Relaxed structures from a DFT study of Mg on Si's site next to interstitial O in Si3N4 (P63/m)

They can include metastable forms, forms that only their symmetry keeps from distorting, and reference structures, such as a clean host or a free molecule. Many lattices were held, and may come from another functional. Learned potentials proposed many of the starting structures, and made any amorphous part.

A supercell with the defect (1 Mg, 96 N, 1 O and 71 Si atoms, charge -2), relaxed in r2SCAN:
169
Lattice="0 -13.173 0 11.4082 -6.5865 0 -3.8027 6.5865 11.6245" pbc="T T T"
N 8.635 -15.371 0.72
Si 5.385 -14.713 0.723
Si 10.028 -14.349 0.718
Mg 2.394 -14.181 0.725
N 5.228 -12.966 0.726
N 1.424 -11.181 0.728
N 8.975 -11.222 0.722
Si -0.172 -10.528 0.727
Si 7.397 -10.49 0.725
N 0.005 -8.795 0.723
N 7.636 -8.78 0.73
N 4.834 -8.702 0.733
Si 1.589 -8.106 0.73
Si 9.261 -8.106 0.727
Si 6.27 -7.734 0.735
N 1.396 -6.383 0.727
N 9.003 -6.388 0.727
N 5.187 -4.713 0.73
Si 3.634 -3.908 0.727
N 3.911 -2.287 0.723
N 0.791 -2.234 0.728
O 0.368 -0.788 0.724
N 10.406 -17.592 2.183
Si 7.82 -15.853 2.175
N 6.265 -15.124 2.185
N 9.982 -13.393 2.163
Si 5.162 -12.018 2.175
Si 9.804 -11.67 2.175
Si 2.244 -11.625 2.223
N 6.584 -10.99 2.176
N 3.832 -10.915 2.181
Si 4.029 -9.222 2.177
N 9.96 -8.645 2.23
N 2.436 -8.53 2.181
N 6.238 -6.801 2.202
Si 1.391 -5.438 2.184
Si 9.004 -5.441 2.177
Si 6.028 -5.084 2.182
N -0.008 -4.428 2.213
N 2.787 -4.424 2.177
N 7.619 -4.399 2.184
Si 0.148 -2.708 2.243
N 2.558 -13.233 2.415
N 8.635 -15.365 3.63
Si 5.396 -14.686 3.619
Si 10.02 -14.328 3.616
N 5.261 -12.958 3.641
N 8.966 -11.22 3.629
Si -0.208 -10.485 3.639
Si 7.385 -10.507 3.629
N -0.007 -8.768 3.623
N 4.814 -8.732 3.644
Si 1.591 -8.108 3.635
Si 6.227 -7.74 3.649
N 1.411 -6.385 3.64
N 9.021 -6.389 3.638
N 5.177 -4.623 3.627
Si 3.591 -3.897 3.622
N 1.386 -11.115 3.669
N 7.588 -8.791 3.673
Si 9.175 -8.119 3.654
N 1.015 -2.17 3.65
N 3.807 -2.192 3.673
Si 2.433 -1.114 3.662
Si 5.188 -12.019 5.083
Si 2.206 -11.655 5.094
N 3.805 -10.98 5.092
N 6.582 -10.988 5.092
Si 4.01 -9.263 5.084
N 2.431 -8.55 5.089
N -1.418 -6.789 5.058
N 6.198 -6.786 5.097
Si 1.381 -5.43 5.086
Si 8.988 -5.433 5.085
Si -1.596 -5.065 5.079
Si 6.009 -5.063 5.082
N -0.003 -4.389 5.094
N 2.784 -4.412 5.081
N 7.603 -4.397 5.081
Si 0.214 -2.668 5.101
Si 7.811 -2.681 5.074
N -1.38 -1.973 5.104
N 6.232 -1.974 5.079
N -1.021 2.175 5.09
N 2.368 -0.203 5.155
N 8.623 -15.359 6.519
N 5.22 -12.968 6.539
N 8.979 -11.193 6.527
Si -0.21 -10.496 6.544
Si 7.395 -10.494 6.539
N -0.003 -8.78 6.514
N 4.821 -8.762 6.536
Si 1.589 -8.106 6.538
Si -1.389 -7.743 6.503
Si 6.221 -7.74 6.543
N 1.409 -6.381 6.536
N 9.014 -6.379 6.541
N 5.172 -4.613 6.534
Si 3.586 -3.905 6.533
N 3.798 -2.192 6.548
Si 5.391 -1.521 6.526
N 1.376 -11.191 6.556
N 7.603 -8.776 6.554
Si 9.197 -8.104 6.551
N 1.016 -2.185 6.562
Si 2.412 -1.154 6.57
N -1.435 -6.793 7.919
Si 5.187 -12.021 7.992
N 3.804 -10.981 7.992
N 6.584 -10.993 7.99
Si 4.011 -9.264 7.987
N 2.432 -8.556 7.986
N 6.189 -6.787 7.99
Si 1.383 -5.435 7.993
Si -1.6 -5.073 7.987
Si 6.01 -5.062 7.987
N -0.002 -4.398 7.998
N 2.779 -4.407 7.982
N 7.602 -4.387 7.981
Si 0.205 -2.683 8.008
Si 7.819 -2.665 7.98
N -1.373 -1.963 7.998
N 6.224 -1.977 7.975
N 2.394 -0.198 8.013
Si -2.421 1.161 7.994
Si 2.208 1.524 8.004
N -1.017 2.174 7.996
Si 7.397 -10.483 9.441
N 0.007 -8.78 9.397
N 4.832 -8.774 9.432
N 7.598 -8.765 9.446
Si 1.596 -8.1 9.449
Si -1.367 -7.702 9.413
Si 6.217 -7.738 9.441
N 1.459 -6.373 9.435
N 5.163 -4.635 9.437
N -2.419 -4.53 9.412
Si 3.58 -3.922 9.444
N 3.784 -2.207 9.416
N 1.01 -2.149 9.448
Si -2.212 -1.519 9.45
Si 5.37 -1.534 9.424
N -2.394 0.203 9.438
N 5.22 0.197 9.44
N -2.787 4.417 9.429
Si 2.422 -1.155 9.451
N 1.377 1.967 9.459
Si -0.209 2.688 9.457
N -1.243 -6.646 10.659
Si 7.754 -2.707 10.837
N 6.157 -2.06 10.849
Si 5.202 -12.028 10.9
N 3.817 -10.985 10.892
N 6.603 -11.004 10.896
Si 4.018 -9.266 10.89
N 2.463 -8.537 10.884
N 6.18 -6.805 10.896
Si 1.358 -5.432 10.901
Si 6.002 -5.082 10.893
Si -1.559 -5.039 10.856
N 2.781 -4.405 10.899
N 7.598 -4.427 10.863
N 0.028 -4.33 10.906
Si 0.225 -2.637 10.913
N -1.368 -1.943 10.902
N 2.435 -0.215 10.895
Si -2.412 1.15 10.895
Si 2.227 1.503 10.904
N -1.015 2.163 10.901
